Relaxed structures from a DFT study of MeNH2 adsorbed on bare NiSi(010), in the setting Pnma, whose b is the shortest axis

They can include metastable forms and reference structures, such as a clean host or a free molecule. Learned potentials proposed many of the starting structures, and made any amorphous part.

A slab (CH5NNi40Si40), relaxed in r2SCAN+rVV10 with the first 32 atoms held:
87
Lattice="10.1792 0 0 0 11.0949 0 0 0 24" pbc="T T F"
Si 4.181 0.468 5
Si 9.271 0.468 5
Si 1.636 2.305 5
Si 6.726 2.305 5
Ni 5.048 3.819 5
Ni 10.138 3.819 5
Ni 2.503 4.502 5
Ni 7.593 4.502 5
Si 4.181 6.016 5
Si 9.271 6.016 5
Si 1.636 7.853 5
Si 6.726 7.853 5
Ni 5.048 9.367 5
Ni 10.138 9.367 5
Ni 2.503 10.049 5
Ni 7.593 10.049 5
Ni 2.586 1.046 6.674
Ni 7.676 1.046 6.674
Ni 0.041 1.728 6.674
Ni 5.131 1.728 6.674
Si 3.453 3.242 6.674
Si 8.543 3.242 6.674
Si 0.908 5.079 6.674
Si 5.998 5.079 6.674
Ni 2.586 6.593 6.674
Ni 7.676 6.593 6.674
Ni 0.041 7.276 6.674
Ni 5.131 7.276 6.674
Si 3.453 8.79 6.674
Si 8.543 8.79 6.674
Si 0.908 10.627 6.674
Si 5.998 10.627 6.674
Si 4.185 5.858 8.211
Si 9.265 5.873 8.208
Si 1.633 8.013 8.203
Si 6.73 8.002 8.212
Ni 7.559 4.415 8.341
Ni 5.021 9.45 8.344
Ni 10.102 9.46 8.343
Si 4.176 0.552 8.416
Si 9.256 0.567 8.433
Si 1.612 2.213 8.404
Si 6.711 2.207 8.421
Ni 5.031 3.728 8.37
Ni 10.116 3.735 8.385
Ni 2.476 4.398 8.388
Ni 2.483 10.139 8.375
Ni 7.573 10.135 8.368
Ni 2.592 6.62 9.646
Ni 7.678 6.615 9.67
Ni 0.037 7.279 9.66
Ni 5.136 7.253 9.662
Si 5.984 5.146 9.926
Si 0.877 5.187 9.906
Si 3.445 8.719 9.92
Si 8.522 8.737 9.935
Ni 2.541 1.07 10.178
Ni 7.629 1.089 10.236
Ni 5.094 1.666 10.231
Si 3.48 3.277 10.187
Si 8.543 3.298 10.15
Si 6.026 10.539 10.167
Si 0.905 10.553 10.164
Ni 10.171 1.674 10.266
Ni 2.456 4.908 11.488
Ni 7.567 4.909 11.53
Ni 5.014 8.923 11.547
Si 4.147 0.007 11.642
Si 1.569 2.72 11.62
Ni 4.978 4.157 11.605
Ni 10.05 4.174 11.566
Si 4.26 6.378 11.597
Si 9.357 6.405 11.61
Si 1.731 7.485 11.596
Si 6.833 7.485 11.613
Ni 10.098 8.953 11.558
Ni 2.427 9.707 11.585
Ni 7.523 9.714 11.62
Si 9.225 0.057 11.705
Si 6.68 2.729 11.666
H 1.617 0.996 13.335
N 1.946 1.966 13.359
H 2.963 1.907 13.458
H 0.262 2.742 14.347
C 1.341 2.708 14.494
H 1.732 3.724 14.486
H 1.576 2.213 15.436

A slab (CH5NNi40Si40), relaxed in r2SCAN+rVV10 with the first 32 atoms held:
87
Lattice="10.1792 0 0 0 11.0949 0 0 0 24" pbc="T T F"
Si 4.181 0.468 5
Si 9.271 0.468 5
Si 1.636 2.305 5
Si 6.726 2.305 5
Ni 5.048 3.819 5
Ni 10.138 3.819 5
Ni 2.503 4.502 5
Ni 7.593 4.502 5
Si 4.181 6.016 5
Si 9.271 6.016 5
Si 1.636 7.853 5
Si 6.726 7.853 5
Ni 5.048 9.367 5
Ni 10.138 9.367 5
Ni 2.503 10.049 5
Ni 7.593 10.049 5
Ni 2.586 1.046 6.674
Ni 7.676 1.046 6.674
Ni 0.041 1.728 6.674
Ni 5.131 1.728 6.674
Si 3.453 3.242 6.674
Si 8.543 3.242 6.674
Si 0.908 5.079 6.674
Si 5.998 5.079 6.674
Ni 2.586 6.593 6.674
Ni 7.676 6.593 6.674
Ni 0.041 7.276 6.674
Ni 5.131 7.276 6.674
Si 3.453 8.79 6.674
Si 8.543 8.79 6.674
Si 0.908 10.627 6.674
Si 5.998 10.627 6.674
Si 4.185 5.867 8.212
Si 9.268 5.856 8.203
Si 1.64 8.01 8.211
Si 6.721 7.996 8.208
Ni 2.477 4.419 8.344
Ni 7.558 4.409 8.343
Ni 5.014 9.454 8.341
Si 4.166 0.567 8.421
Si 9.246 0.56 8.404
Si 1.631 2.222 8.415
Si 6.711 2.208 8.432
Ni 5.028 3.734 8.369
Ni 10.118 3.73 8.375
Ni 10.111 9.471 8.388
Ni 2.487 10.141 8.37
Ni 7.571 10.134 8.385
Ni 0.047 7.248 9.647
Ni 2.591 6.616 9.663
Ni 7.672 6.59 9.66
Ni 5.133 7.254 9.67
Si 0.901 5.149 9.921
Si 5.977 5.132 9.935
Si 3.439 8.723 9.926
Si 8.512 8.682 9.906
Ni 2.549 1.109 10.231
Ni 5.084 1.686 10.236
Ni 10.175 1.704 10.177
Si 3.479 3.33 10.167
Si 8.541 3.316 10.165
Si 0.934 10.592 10.187
Si 5.999 10.571 10.15
Ni 7.626 1.101 10.265
Ni 2.469 4.947 11.548
Ni 5.022 8.959 11.53
Ni 10.09 8.961 11.488
Si 9.204 0.054 11.619
Si 1.601 2.767 11.645
Ni 4.978 4.154 11.619
Ni 10.062 4.162 11.586
Ni 7.554 4.917 11.559
Si 4.289 6.383 11.613
Si 9.366 6.384 11.597
Si 1.714 7.49 11.598
Si 6.812 7.464 11.611
Ni 2.432 9.711 11.605
Ni 7.506 9.695 11.567
Si 4.134 0.044 11.664
Si 6.68 2.717 11.704
H 9.254 1.77 13.345
N 9.586 0.802 13.36
H 0.424 0.862 13.454
H 7.91 0.017 14.351
C 8.99 0.05 14.492
H 9.382 10.129 14.471
H 9.231 0.536 15.437

A slab (CH5NNi40Si40), relaxed in r2SCAN+rVV10 with the first 32 atoms held:
87
Lattice="10.1792 0 0 0 11.0949 0 0 0 24" pbc="T T F"
Si 4.181 0.468 5
Si 9.271 0.468 5
Si 1.636 2.305 5
Si 6.726 2.305 5
Ni 5.048 3.819 5
Ni 10.138 3.819 5
Ni 2.503 4.502 5
Ni 7.593 4.502 5
Si 4.181 6.016 5
Si 9.271 6.016 5
Si 1.636 7.853 5
Si 6.726 7.853 5
Ni 5.048 9.367 5
Ni 10.138 9.367 5
Ni 2.503 10.049 5
Ni 7.593 10.049 5
Ni 2.586 1.046 6.674
Ni 7.676 1.046 6.674
Ni 0.041 1.728 6.674
Ni 5.131 1.728 6.674
Si 3.453 3.242 6.674
Si 8.543 3.242 6.674
Si 0.908 5.079 6.674
Si 5.998 5.079 6.674
Ni 2.586 6.593 6.674
Ni 7.676 6.593 6.674
Ni 0.041 7.276 6.674
Ni 5.131 7.276 6.674
Si 3.453 8.79 6.674
Si 8.543 8.79 6.674
Si 0.908 10.627 6.674
Si 5.998 10.627 6.674
Si 4.184 5.864 8.21
Si 9.268 5.855 8.203
Si 1.638 8.012 8.21
Si 6.721 7.997 8.207
Ni 2.476 4.417 8.344
Ni 7.559 4.408 8.343
Ni 5.015 9.455 8.341
Si 4.165 0.567 8.421
Si 9.246 0.562 8.405
Si 1.631 2.22 8.417
Si 6.713 2.207 8.434
Ni 5.029 3.733 8.368
Ni 10.117 3.729 8.376
Ni 10.11 9.473 8.391
Ni 2.485 10.142 8.372
Ni 7.571 10.135 8.384
Ni 0.046 7.249 9.645
Ni 2.591 6.615 9.658
Ni 7.672 6.591 9.658
Ni 5.133 7.252 9.665
Si 0.9 5.15 9.921
Si 5.978 5.132 9.934
Si 3.44 8.72 9.922
Si 8.509 8.682 9.906
Ni 2.547 1.109 10.236
Ni 5.087 1.686 10.232
Ni 10.175 1.701 10.179
Si 3.479 3.33 10.168
Si 8.542 3.319 10.167
Si 0.929 10.594 10.193
Si 6.004 10.569 10.152
Ni 7.63 1.101 10.272
Ni 2.47 4.95 11.548
Ni 5.022 8.954 11.528
Ni 10.084 8.955 11.49
Si 9.195 0.044 11.634
Si 1.599 2.773 11.645
Ni 4.978 4.157 11.619
Ni 10.062 4.166 11.59
Ni 7.551 4.924 11.56
Si 4.289 6.386 11.61
Si 9.367 6.386 11.598
Si 1.713 7.487 11.593
Si 6.806 7.452 11.613
Ni 2.434 9.708 11.598
Ni 7.502 9.681 11.574
Si 4.138 0.041 11.655
Si 6.679 2.723 11.701
H 9.73 1.821 13.213
N 9.498 0.834 13.383
H 1.326 0.334 13.737
H 8.594 0.821 13.856
C 0.364 0.208 14.233
H 0.148 10.24 14.323
H 0.386 0.685 15.213

A slab (CH5NNi40Si40), relaxed in r2SCAN+rVV10 with the first 32 atoms held:
87
Lattice="10.1792 0 0 0 11.0949 0 0 0 24" pbc="T T F"
Si 4.181 0.468 5
Si 9.271 0.468 5
Si 1.636 2.305 5
Si 6.726 2.305 5
Ni 5.048 3.819 5
Ni 10.138 3.819 5
Ni 2.503 4.502 5
Ni 7.593 4.502 5
Si 4.181 6.016 5
Si 9.271 6.016 5
Si 1.636 7.853 5
Si 6.726 7.853 5
Ni 5.048 9.367 5
Ni 10.138 9.367 5
Ni 2.503 10.049 5
Ni 7.593 10.049 5
Ni 2.586 1.046 6.674
Ni 7.676 1.046 6.674
Ni 0.041 1.728 6.674
Ni 5.131 1.728 6.674
Si 3.453 3.242 6.674
Si 8.543 3.242 6.674
Si 0.908 5.079 6.674
Si 5.998 5.079 6.674
Ni 2.586 6.593 6.674
Ni 7.676 6.593 6.674
Ni 0.041 7.276 6.674
Ni 5.131 7.276 6.674
Si 3.453 8.79 6.674
Si 8.543 8.79 6.674
Si 0.908 10.627 6.674
Si 5.998 10.627 6.674
Si 4.183 5.862 8.202
Si 9.273 5.857 8.203
Si 1.64 8.01 8.206
Si 6.713 8.012 8.207
Ni 2.471 4.417 8.332
Si 4.158 0.566 8.413
Si 9.271 0.562 8.423
Si 1.623 2.216 8.414
Si 6.713 2.214 8.416
Ni 5.03 3.734 8.378
Ni 10.119 3.73 8.363
Ni 7.564 4.409 8.361
Ni 5.002 9.469 8.382
Ni 10.118 9.461 8.37
Ni 2.483 10.136 8.361
Ni 7.582 10.141 8.358
Ni 2.585 6.606 9.641
Ni 7.675 6.611 9.645
Ni 0.045 7.245 9.649
Ni 5.105 7.271 9.656
Si 0.901 5.132 9.927
Si 5.97 5.169 9.92
Si 8.516 8.707 9.908
Si 3.363 8.733 9.995
Ni 2.551 1.12 10.223
Ni 7.645 1.098 10.224
Ni 0.022 1.668 10.239
Ni 5.081 1.688 10.22
Si 3.451 3.336 10.159
Si 8.599 3.312 10.172
Si 1.018 10.515 10.209
Si 6.069 10.553 10.155
Ni 7.559 4.928 11.519
Ni 10.094 8.921 11.507
Ni 5.038 8.953 11.508
Si 4.133 11.079 11.533
Si 9.232 0.013 11.595
Si 6.682 2.753 11.607
Ni 4.97 4.163 11.588
Ni 10.079 4.172 11.621
Ni 2.467 4.951 11.562
Si 4.29 6.393 11.608
Si 9.36 6.392 11.602
Si 1.693 7.398 11.585
Si 6.824 7.461 11.603
Ni 7.534 9.682 11.614
Si 1.611 2.743 11.703
Ni 2.422 9.625 11.832
H 1.841 0.159 13.705
N 1.943 10.24 13.72
H 1.013 9.876 13.909
H 3.854 10.259 14.583
H 2.973 8.745 14.767
C 2.875 9.83 14.788
H 2.534 10.148 15.776

A slab (CH5NNi40Si40), relaxed in rev-vdW-DF2 with the first 32 atoms held:
87
Lattice="10.2708 0 0 0 11.1947 0 0 0 24.216" pbc="T T F"
Si 4.219 0.472 5.045
Si 9.354 0.472 5.045
Si 1.651 2.326 5.045
Si 6.787 2.326 5.045
Ni 5.093 3.853 5.045
Ni 10.229 3.853 5.045
Ni 2.526 4.543 5.045
Ni 7.661 4.543 5.045
Si 4.219 6.07 5.045
Si 9.354 6.07 5.045
Si 1.651 7.924 5.045
Si 6.787 7.924 5.045
Ni 5.093 9.451 5.045
Ni 10.229 9.451 5.045
Ni 2.526 10.139 5.045
Ni 7.661 10.139 5.045
Ni 2.609 1.055 6.734
Ni 7.745 1.055 6.734
Ni 0.041 1.744 6.734
Ni 5.177 1.744 6.734
Si 3.484 3.271 6.734
Si 8.62 3.271 6.734
Si 0.916 5.125 6.734
Si 6.052 5.125 6.734
Ni 2.609 6.652 6.734
Ni 7.745 6.652 6.734
Ni 0.041 7.341 6.734
Ni 5.177 7.341 6.734
Si 3.484 8.869 6.734
Si 8.62 8.869 6.734
Si 0.916 10.723 6.734
Si 6.052 10.723 6.734
Si 4.197 0.486 8.427
Si 9.341 0.499 8.441
Si 1.621 2.297 8.434
Si 6.768 2.307 8.417
Ni 5.08 3.83 8.407
Ni 10.215 3.836 8.431
Ni 7.642 4.526 8.397
Si 4.202 6.032 8.385
Si 9.331 6.048 8.38
Si 1.631 7.961 8.381
Si 6.771 7.958 8.38
Ni 5.078 9.465 8.405
Ni 10.212 9.478 8.413
Ni 2.508 10.161 8.427
Ni 7.649 10.16 8.409
Ni 2.51 4.508 8.455
Ni 2.605 6.68 10.021
Ni 7.735 6.675 10.012
Ni 5.18 7.31 10.02
Ni 0.022 7.355 10.02
Ni 7.725 1.077 10.131
Ni 5.184 1.707 10.127
Si 3.527 3.244 10.146
Si 8.606 3.272 10.112
Si 6.065 5.13 10.075
Si 0.889 5.197 10.059
Si 3.505 8.839 10.069
Si 8.617 8.873 10.085
Si 0.915 10.716 10.149
Si 6.076 10.698 10.124
Ni 2.591 1.074 10.156
Ni 0.015 1.712 10.197
Ni 10.15 3.973 11.61
Ni 2.483 4.625 11.562
Ni 7.635 4.607 11.641
Ni 5.081 9.35 11.636
Ni 2.505 10.061 11.632
Si 4.255 0.282 11.716
Si 1.604 2.525 11.703
Ni 5.069 3.914 11.666
Si 4.242 6.057 11.719
Si 1.665 7.941 11.718
Si 6.83 7.892 11.745
Ni 10.182 9.4 11.672
Ni 7.606 10.057 11.679
Si 9.299 0.34 11.783
Si 6.797 2.458 11.771
Si 9.35 6.125 11.757
H 1.395 0.785 13.424
N 1.813 1.733 13.478
H 2.824 1.579 13.631
H 0.138 2.648 14.38
C 1.21 2.523 14.585
H 1.685 3.511 14.607
H 1.352 2.006 15.543

A slab (CH5NNi40Si40), relaxed in vdW-DF2 with the first 32 atoms held:
87
Lattice="10.5823 0 0 0 11.5342 0 0 0 24.9504" pbc="T T F"
Si 4.347 0.486 5.198
Si 9.638 0.486 5.198
Si 1.701 2.396 5.198
Si 6.992 2.396 5.198
Ni 5.248 3.97 5.198
Ni 10.54 3.97 5.198
Ni 2.602 4.68 5.198
Ni 7.894 4.68 5.198
Si 4.347 6.254 5.198
Si 9.638 6.254 5.198
Si 1.701 8.164 5.198
Si 6.992 8.164 5.198
Ni 5.248 9.738 5.198
Ni 10.54 9.738 5.198
Ni 2.602 10.447 5.198
Ni 7.894 10.447 5.198
Ni 2.688 1.087 6.938
Ni 7.98 1.087 6.938
Ni 0.043 1.796 6.938
Ni 5.334 1.796 6.938
Si 3.59 3.37 6.938
Si 8.881 3.37 6.938
Si 0.944 5.28 6.938
Si 6.236 5.28 6.938
Ni 2.688 6.854 6.938
Ni 7.98 6.854 6.938
Ni 0.043 7.564 6.938
Ni 5.334 7.564 6.938
Si 3.59 9.138 6.938
Si 8.881 9.138 6.938
Si 0.944 11.048 6.938
Si 6.236 11.048 6.938
Si 4.311 0.468 8.649
Si 6.964 2.41 8.642
Ni 7.892 4.649 8.647
Si 4.311 6.217 8.639
Si 9.597 6.237 8.638
Si 1.664 8.197 8.636
Si 6.959 8.197 8.634
Si 9.613 0.481 8.672
Si 1.655 2.401 8.651
Ni 5.254 3.987 8.65
Ni 10.542 3.994 8.675
Ni 2.606 4.628 8.711
Ni 5.25 9.769 8.659
Ni 10.542 9.778 8.662
Ni 2.604 10.427 8.672
Ni 7.898 10.427 8.66
Ni 7.945 6.912 10.348
Ni 2.65 1.137 10.409
Ni 7.947 1.137 10.392
Ni 5.325 1.735 10.373
Si 3.652 3.303 10.423
Si 8.875 3.322 10.383
Si 6.264 5.318 10.38
Si 0.925 5.382 10.361
Ni 2.657 6.909 10.359
Ni 0.002 7.549 10.352
Ni 5.307 7.5 10.351
Si 3.619 9.078 10.375
Si 8.897 9.114 10.39
Si 0.955 11.084 10.418
Si 6.266 11.079 10.402
Ni 10.579 1.73 10.471
Ni 2.568 4.697 11.832
Ni 5.246 4.008 11.939
Ni 10.468 4.062 11.873
Ni 7.878 4.67 11.915
Ni 5.242 9.713 11.905
Ni 2.598 10.399 11.902
Ni 7.854 10.391 11.945
Si 4.368 0.313 12.039
Si 1.631 2.597 11.996
Ni 10.505 9.766 11.95
Si 9.559 0.363 12.13
Si 6.989 2.518 12.108
Si 4.332 6.144 12.052
Si 9.601 6.201 12.091
Si 6.99 8.236 12.066
Si 1.68 8.283 12.054
H 1.436 0.855 13.815
N 1.847 1.797 13.841
H 2.85 1.655 14.002
H 0.175 2.71 14.777
C 1.241 2.598 14.968
H 1.71 3.58 14.981
H 1.401 2.086 15.916

A slab (CH5NNi40Si40), relaxed in RPBE with the first 32 atoms held:
87
Lattice="10.3644 0 0 0 11.2968 0 0 0 24.4368" pbc="T T F"
Si 4.257 0.476 5.091
Si 9.44 0.476 5.091
Si 1.666 2.347 5.091
Si 6.848 2.347 5.091
Ni 5.14 3.889 5.091
Ni 10.322 3.889 5.091
Ni 2.549 4.584 5.091
Ni 7.731 4.584 5.091
Si 4.257 6.125 5.091
Si 9.44 6.125 5.091
Si 1.666 7.996 5.091
Si 6.848 7.996 5.091
Ni 5.14 9.537 5.091
Ni 10.322 9.537 5.091
Ni 2.549 10.232 5.091
Ni 7.731 10.232 5.091
Ni 2.633 1.065 6.795
Ni 7.816 1.065 6.795
Ni 0.042 1.759 6.795
Ni 5.224 1.759 6.795
Si 3.516 3.301 6.795
Si 8.699 3.301 6.795
Si 0.924 5.171 6.795
Si 6.107 5.171 6.795
Ni 2.633 6.713 6.795
Ni 7.816 6.713 6.795
Ni 0.042 7.408 6.795
Ni 5.224 7.408 6.795
Si 3.516 8.95 6.795
Si 8.699 8.95 6.795
Si 0.924 10.82 6.795
Si 6.107 10.82 6.795
Si 4.255 5.94 8.339
Si 9.433 5.953 8.336
Si 1.662 8.181 8.334
Si 6.849 8.175 8.339
Ni 5.119 3.781 8.53
Ni 10.297 3.786 8.54
Ni 2.515 4.458 8.542
Ni 7.692 4.476 8.498
Ni 5.106 9.641 8.497
Ni 10.282 9.649 8.495
Ni 2.524 10.337 8.531
Ni 7.708 10.336 8.526
Si 4.245 0.578 8.572
Si 9.424 0.593 8.592
Si 1.639 2.236 8.561
Si 6.83 2.232 8.578
Ni 2.633 6.743 9.778
Ni 7.812 6.742 9.793
Ni 0.033 7.405 9.784
Ni 5.223 7.383 9.785
Si 0.891 5.283 10.069
Si 6.089 5.252 10.084
Si 3.503 8.872 10.082
Si 8.675 8.888 10.094
Si 8.717 3.368 10.348
Ni 2.579 1.095 10.384
Ni 7.764 1.112 10.438
Ni 5.177 1.694 10.432
Si 3.536 3.344 10.384
Si 0.93 10.733 10.358
Si 6.138 10.723 10.362
Ni 10.356 1.698 10.474
Ni 2.499 5.04 11.697
Ni 7.703 5.036 11.723
Ni 5.101 9.049 11.748
Si 1.595 2.804 11.836
Si 6.793 2.815 11.829
Ni 5.065 4.267 11.808
Ni 10.239 4.285 11.789
Si 4.348 6.525 11.783
Si 9.536 6.547 11.792
Si 1.769 7.587 11.787
Si 6.962 7.59 11.796
Ni 10.281 9.074 11.756
Ni 2.471 9.846 11.799
Ni 7.658 9.853 11.828
Si 4.214 11.274 11.829
Si 9.385 0.017 11.883
H 3.011 1.743 13.603
N 2.019 2.023 13.631
H 1.493 1.141 13.674
C 1.735 2.869 14.832
H 0.668 3.12 14.844
H 2.316 3.795 14.752
H 2.003 2.33 15.75
